Relaxed structures: Pb(001) on W2C(111) (ζ-Fe2N structure)

The metal film is strained to fit the substrate, and the learned potential PET-MAD placed it. DFT then relaxed the substrate's upper half and the film's two nearest planes, with the rest of the film rigid.

The interface (36 C, 48 Pb and 72 W atoms), relaxed in r2SCAN+rVV10:
156
Lattice="7.0126 0 0 -2.479 20.9901 0 0 0 29.0523" pbc="T T F"
C 0.563 4.571 5.5
C 4.412 11.567 5.5
C 1.248 18.564 5.5
C 2.204 1.266 5.622
W 0.336 6.705 5.623
C -0.96 8.263 5.622
W 4.184 13.702 5.623
C 2.888 15.259 5.622
W 1.021 20.699 5.623
W 2.642 4.711 5.773
W -0.522 11.707 5.773
W 3.327 18.704 5.773
W 5.583 4.457 6.158
W 2.419 11.454 6.158
W -0.745 18.451 6.158
C 5.733 2.38 6.342
C 4.114 6.001 6.308
C 2.569 9.376 6.342
C 0.95 12.998 6.308
C -0.594 16.373 6.342
C -2.213 19.995 6.308
W 0.819 2.601 6.373
W 4.668 9.598 6.373
W 1.504 16.594 6.373
W 3.662 2.369 6.717
W 0.498 9.366 6.717
W 4.347 16.362 6.717
W 5.795 0.372 6.924
W 2.631 7.369 6.924
W -0.533 14.365 6.924
W 1.677 0.063 7.44
W 5.526 7.06 7.44
W 2.362 14.056 7.44
W 0.806 5.139 7.73
W 4.655 12.136 7.73
W 1.491 19.133 7.73
W 3.631 4.931 8.267
W 0.467 11.927 8.267
W 4.316 18.924 8.267
W 5.86 3.022 8.517
W 2.696 10.019 8.517
W -0.468 17.016 8.517
C 3.779 2.855 8.732
C 2.195 6.405 8.719
C 0.615 9.852 8.732
C -0.969 13.402 8.719
C 4.464 16.849 8.732
C 2.88 20.398 8.719
W 1.697 2.727 8.983
W 5.546 9.723 8.983
W 2.382 16.72 8.983
W 3.946 0.824 9.302
W 0.782 7.821 9.302
W 4.631 14.818 9.302
C 1.859 0.703 9.532
C 0.277 4.201 9.532
C 5.708 7.7 9.532
C 4.126 11.198 9.532
C 2.544 14.696 9.532
C 0.962 18.195 9.532
W 6.78 0.581 9.753
W 3.618 7.573 9.76
W 0.453 14.574 9.753
W 5.835 5.634 10.047
W 2.67 12.632 10.05
W -0.492 19.629 10.052
W 1.778 5.307 10.473
W -1.389 12.302 10.473
W 2.453 19.309 10.477
W 3.974 3.544 10.743
W 0.811 10.53 10.742
W 4.659 17.532 10.742
W -0.228 3.171 11.261
W 3.621 10.168 11.258
W 0.451 17.167 11.258
W 2.014 1.282 11.58
W 5.875 8.275 11.581
W 2.703 15.278 11.584
C -0.075 1.097 11.799
C 3.786 8.092 11.808
C 0.613 15.094 11.8
W 4.816 0.975 11.966
W 1.663 7.973 11.963
W -1.51 14.972 11.963
W 3.95 5.996 12.227
W 0.779 13.005 12.22
W 4.618 20 12.223
W -0.248 5.732 12.53
C 1.842 5.973 12.533
W 3.614 12.735 12.542
C -1.309 12.963 12.536
W 0.442 19.736 12.549
C 3.446 2.415 12.598
C 0.29 9.4 12.617
C 4.133 16.407 12.607
C 2.532 19.961 12.552
W 1.996 3.889 12.902
W -1.166 10.882 12.883
W 2.677 17.878 12.885
W 4.852 3.68 13.383
C -0.063 3.864 13.371
W 1.691 10.694 13.356
C 3.792 10.863 13.384
W -1.486 17.693 13.382
C 0.616 17.859 13.371
W 0.037 1.868 13.702
W 3.908 8.861 13.696
W 0.713 15.856 13.701
Pb 5.371 6.631 14.947
Pb 2.117 13.637 14.92
Pb -1.37 13.867 15.027
Pb -1.173 20.533 14.953
Pb 4.807 0.071 15.057
Pb 1.972 6.516 15.063
Pb 2.498 2.92 15.638
Pb -0.786 9.93 15.634
Pb 3.049 16.983 15.632
Pb 2.473 9.7 16.096
Pb 6.107 3.097 16.21
Pb -0.471 16.99 16.18
Pb 2.005 12.288 17.756
Pb -2.046 19.249 17.78
Pb 4.834 5.47 17.88
Pb 1.61 18.936 17.888
Pb 5.425 12.034 17.979
Pb 4.026 15.174 18.146
Pb 1.307 4.721 18.218
Pb 0.693 8.004 18.155
Pb 2.297 0.972 18.255
Pb 5.525 0.984 18.44
Pb 4.437 8.717 18.43
Pb 0.325 15.057 18.527
Pb -0.012 3.073 20.886
Pb 3.494 3.073 20.886
Pb -0.425 6.572 20.886
Pb 3.081 6.572 20.886
Pb -0.838 10.07 20.886
Pb 2.668 10.07 20.886
Pb -1.252 13.568 20.886
Pb 2.255 13.568 20.886
Pb -1.665 17.067 20.886
Pb 1.842 17.067 20.886
Pb -2.078 20.565 20.886
Pb 1.428 20.565 20.886
Pb 1.948 1.324 23.363
Pb 5.454 1.324 23.363
Pb 1.534 4.823 23.363
Pb 5.041 4.823 23.363
Pb 1.121 8.321 23.363
Pb 4.628 8.321 23.363
Pb 0.708 11.819 23.363
Pb 4.214 11.819 23.363
Pb 0.295 15.318 23.363
Pb 3.801 15.318 23.363
Pb -0.118 18.816 23.363
Pb 3.388 18.816 23.363

The strained film alone (48 Pb atoms), relaxed in r2SCAN+rVV10:
48
Lattice="7.0126 0 0 -2.479 20.9901 0 0 0 29.0523" pbc="T T F"
Pb -0.015 3.044 15.836
Pb 3.481 3.103 15.898
Pb 3.123 6.475 15.929
Pb -0.41 6.553 15.891
Pb -0.797 10.013 15.898
Pb 2.732 10.034 15.895
Pb -1.167 13.595 15.912
Pb 2.277 13.555 15.902
Pb -1.73 17.041 15.908
Pb 1.909 17.042 15.9
Pb 1.42 20.544 15.906
Pb -2.037 20.57 15.925
Pb 5.437 1.327 18.16
Pb 1.958 1.37 18.208
Pb 1.501 4.791 18.205
Pb 5.077 4.832 18.223
Pb 1.182 8.314 18.204
Pb 4.636 8.276 18.21
Pb 0.746 11.774 18.198
Pb 4.244 11.782 18.192
Pb 0.356 15.271 18.216
Pb 3.838 15.261 18.209
Pb -0.115 18.745 18.199
Pb 3.407 18.829 18.211
Pb -0.012 3.073 20.886
Pb 3.494 3.073 20.886
Pb -0.425 6.572 20.886
Pb 3.081 6.572 20.886
Pb -0.838 10.07 20.886
Pb 2.668 10.07 20.886
Pb -1.252 13.568 20.886
Pb 2.255 13.568 20.886
Pb -1.665 17.067 20.886
Pb 1.842 17.067 20.886
Pb -2.078 20.565 20.886
Pb 1.428 20.565 20.886
Pb 1.948 1.324 23.363
Pb 5.454 1.324 23.363
Pb 1.534 4.823 23.363
Pb 5.041 4.823 23.363
Pb 1.121 8.321 23.363
Pb 4.628 8.321 23.363
Pb 0.708 11.819 23.363
Pb 4.214 11.819 23.363
Pb 0.295 15.318 23.363
Pb 3.801 15.318 23.363
Pb -0.118 18.816 23.363
Pb 3.388 18.816 23.363

The substrate's slab alone (36 C and 72 W atoms), relaxed in r2SCAN+rVV10:
108
Lattice="7.0126 0 0 -2.479 20.9901 0 0 0 29.0523" pbc="T T F"
C 0.563 4.571 5.5
C 4.412 11.567 5.5
C 1.248 18.564 5.5
C 2.204 1.266 5.622
W 0.336 6.705 5.623
C -0.96 8.263 5.622
W 4.184 13.702 5.623
C 2.888 15.259 5.622
W 1.021 20.699 5.623
W 2.642 4.711 5.773
W -0.522 11.707 5.773
W 3.327 18.704 5.773
W 5.583 4.457 6.158
W 2.419 11.454 6.158
W -0.745 18.451 6.158
C 5.733 2.38 6.342
C 4.114 6.001 6.308
C 2.569 9.376 6.342
C 0.95 12.998 6.308
C -0.594 16.373 6.342
C -2.213 19.995 6.308
W 0.819 2.601 6.373
W 4.668 9.598 6.373
W 1.504 16.594 6.373
W 3.662 2.369 6.717
W 0.498 9.366 6.717
W 4.347 16.362 6.717
W 5.795 0.372 6.924
W 2.631 7.369 6.924
W -0.533 14.365 6.924
W 1.677 0.063 7.44
W 5.526 7.06 7.44
W 2.362 14.056 7.44
W 0.806 5.139 7.73
W 4.655 12.136 7.73
W 1.491 19.133 7.73
W 3.631 4.931 8.267
W 0.467 11.927 8.267
W 4.316 18.924 8.267
W 5.86 3.022 8.517
W 2.696 10.019 8.517
W -0.468 17.016 8.517
C 3.779 2.855 8.732
C 2.195 6.405 8.719
C 0.615 9.852 8.732
C -0.969 13.402 8.719
C 4.464 16.849 8.732
C 2.88 20.398 8.719
W 1.697 2.727 8.983
W 5.546 9.723 8.983
W 2.382 16.72 8.983
W 3.946 0.824 9.302
W 0.782 7.821 9.302
W 4.631 14.818 9.302
C 1.859 0.703 9.532
C 0.277 4.201 9.532
C 5.708 7.7 9.532
C 4.126 11.198 9.532
C 2.544 14.696 9.532
C 0.962 18.195 9.532
W 6.782 0.568 9.736
W 3.618 7.565 9.736
W 0.454 14.561 9.736
W 5.833 5.633 10.061
W 2.669 12.629 10.061
W -0.495 19.626 10.061
W 1.762 5.299 10.502
W -1.402 12.295 10.502
W 2.447 19.292 10.502
W 3.97 3.547 10.732
W 0.806 10.544 10.732
W 4.655 17.541 10.732
W -0.267 3.204 11.275
W 3.582 10.201 11.275
W 0.418 17.198 11.275
W 2.014 1.279 11.578
W 5.862 8.276 11.578
W 2.699 15.273 11.578
C -0.086 1.092 11.737
C 3.763 8.089 11.737
C 0.599 15.086 11.737
W 4.801 0.987 11.975
W 1.637 7.984 11.975
W -1.526 14.98 11.975
W 3.931 6.013 12.231
W 0.767 13.009 12.231
W 4.616 20.006 12.231
W -0.288 5.76 12.557
C 1.823 6.029 12.635
W 3.561 12.756 12.557
C -1.341 13.025 12.635
W 0.397 19.753 12.557
C 2.508 20.022 12.635
C 3.407 2.403 12.687
C 0.243 9.4 12.687
C 4.092 16.397 12.687
W 1.976 3.95 12.846
W -1.188 10.947 12.846
W 2.661 17.944 12.846
W 4.883 3.692 13.255
W 1.719 10.689 13.255
W -1.445 17.685 13.255
C -0.033 3.895 13.539
C 3.816 10.892 13.539
C 0.652 17.889 13.539
W 0.088 1.892 13.554
W 3.937 8.889 13.554
W 0.773 15.885 13.554

The strained film alone (48 Pb atoms), relaxed in r2SCAN+rVV10:
48
Lattice="7.0126 0 0 -2.479 20.9901 0 0 0 29.0523" pbc="T T F"
Pb 2.727 2.913 15.573
Pb 6.233 2.913 15.573
Pb 2.314 6.412 15.573
Pb 5.82 6.412 15.573
Pb 1.901 9.91 15.573
Pb 5.407 9.91 15.573
Pb 1.488 13.408 15.573
Pb 4.994 13.408 15.573
Pb 1.074 16.907 15.573
Pb 4.581 16.907 15.573
Pb 0.661 20.405 15.573
Pb 4.168 20.405 15.573
Pb 1.182 1.163 17.884
Pb 4.689 1.163 17.884
Pb 0.769 4.662 17.884
Pb 4.276 4.662 17.884
Pb 0.356 8.16 17.884
Pb 3.862 8.16 17.884
Pb -0.057 11.659 17.884
Pb 3.449 11.658 17.884
Pb -0.47 15.157 17.884
Pb 3.036 15.157 17.884
Pb -0.883 18.655 17.884
Pb 2.623 18.655 17.884
Pb 2.73 2.916 20.557
Pb 6.237 2.916 20.557
Pb 2.317 6.414 20.557
Pb 5.823 6.414 20.557
Pb 1.904 9.913 20.557
Pb 5.41 9.913 20.557
Pb 1.491 13.411 20.557
Pb 4.997 13.411 20.557
Pb 1.078 16.909 20.557
Pb 4.584 16.909 20.557
Pb 0.664 20.408 20.557
Pb 4.171 20.408 20.557
Pb 1.184 1.167 23.034
Pb 4.69 1.167 23.034
Pb 0.77 4.665 23.034
Pb 4.277 4.665 23.034
Pb 0.357 8.164 23.034
Pb 3.864 8.164 23.034
Pb -0.056 11.662 23.034
Pb 3.45 11.662 23.034
Pb -0.469 15.16 23.034
Pb 3.037 15.16 23.034
Pb -0.882 18.659 23.034
Pb 2.624 18.659 23.034
